Relaxed surfaces of Sn2Se3 (P-3m1)

Miller indices refer to the conventional cell with roughly a = 4.0 Å, c = 9.8 Å. A slab's termination, or an adsorbate's site, needn't be the most stable one. Unless it was free, the lattice is the bulk crystal's, which may come from another functional.

A (0001) slab (6 Se and 4 Sn atoms), relaxed in r2SCAN+rVV10:
10
Lattice="3.9931 0 0 -1.9965 3.4581 0 0 0 30.3076" pbc="T T F"
Se 0 2.305 7.141
Sn 1.997 1.153 8.615
Se 0 0 10.432
Sn 0 2.305 12.218
Se 1.997 1.153 13.7
Se 0 2.305 16.608
Sn 1.997 1.153 18.09
Se 0 0 19.875
Sn 0 2.305 21.693
Se 1.997 1.153 23.167
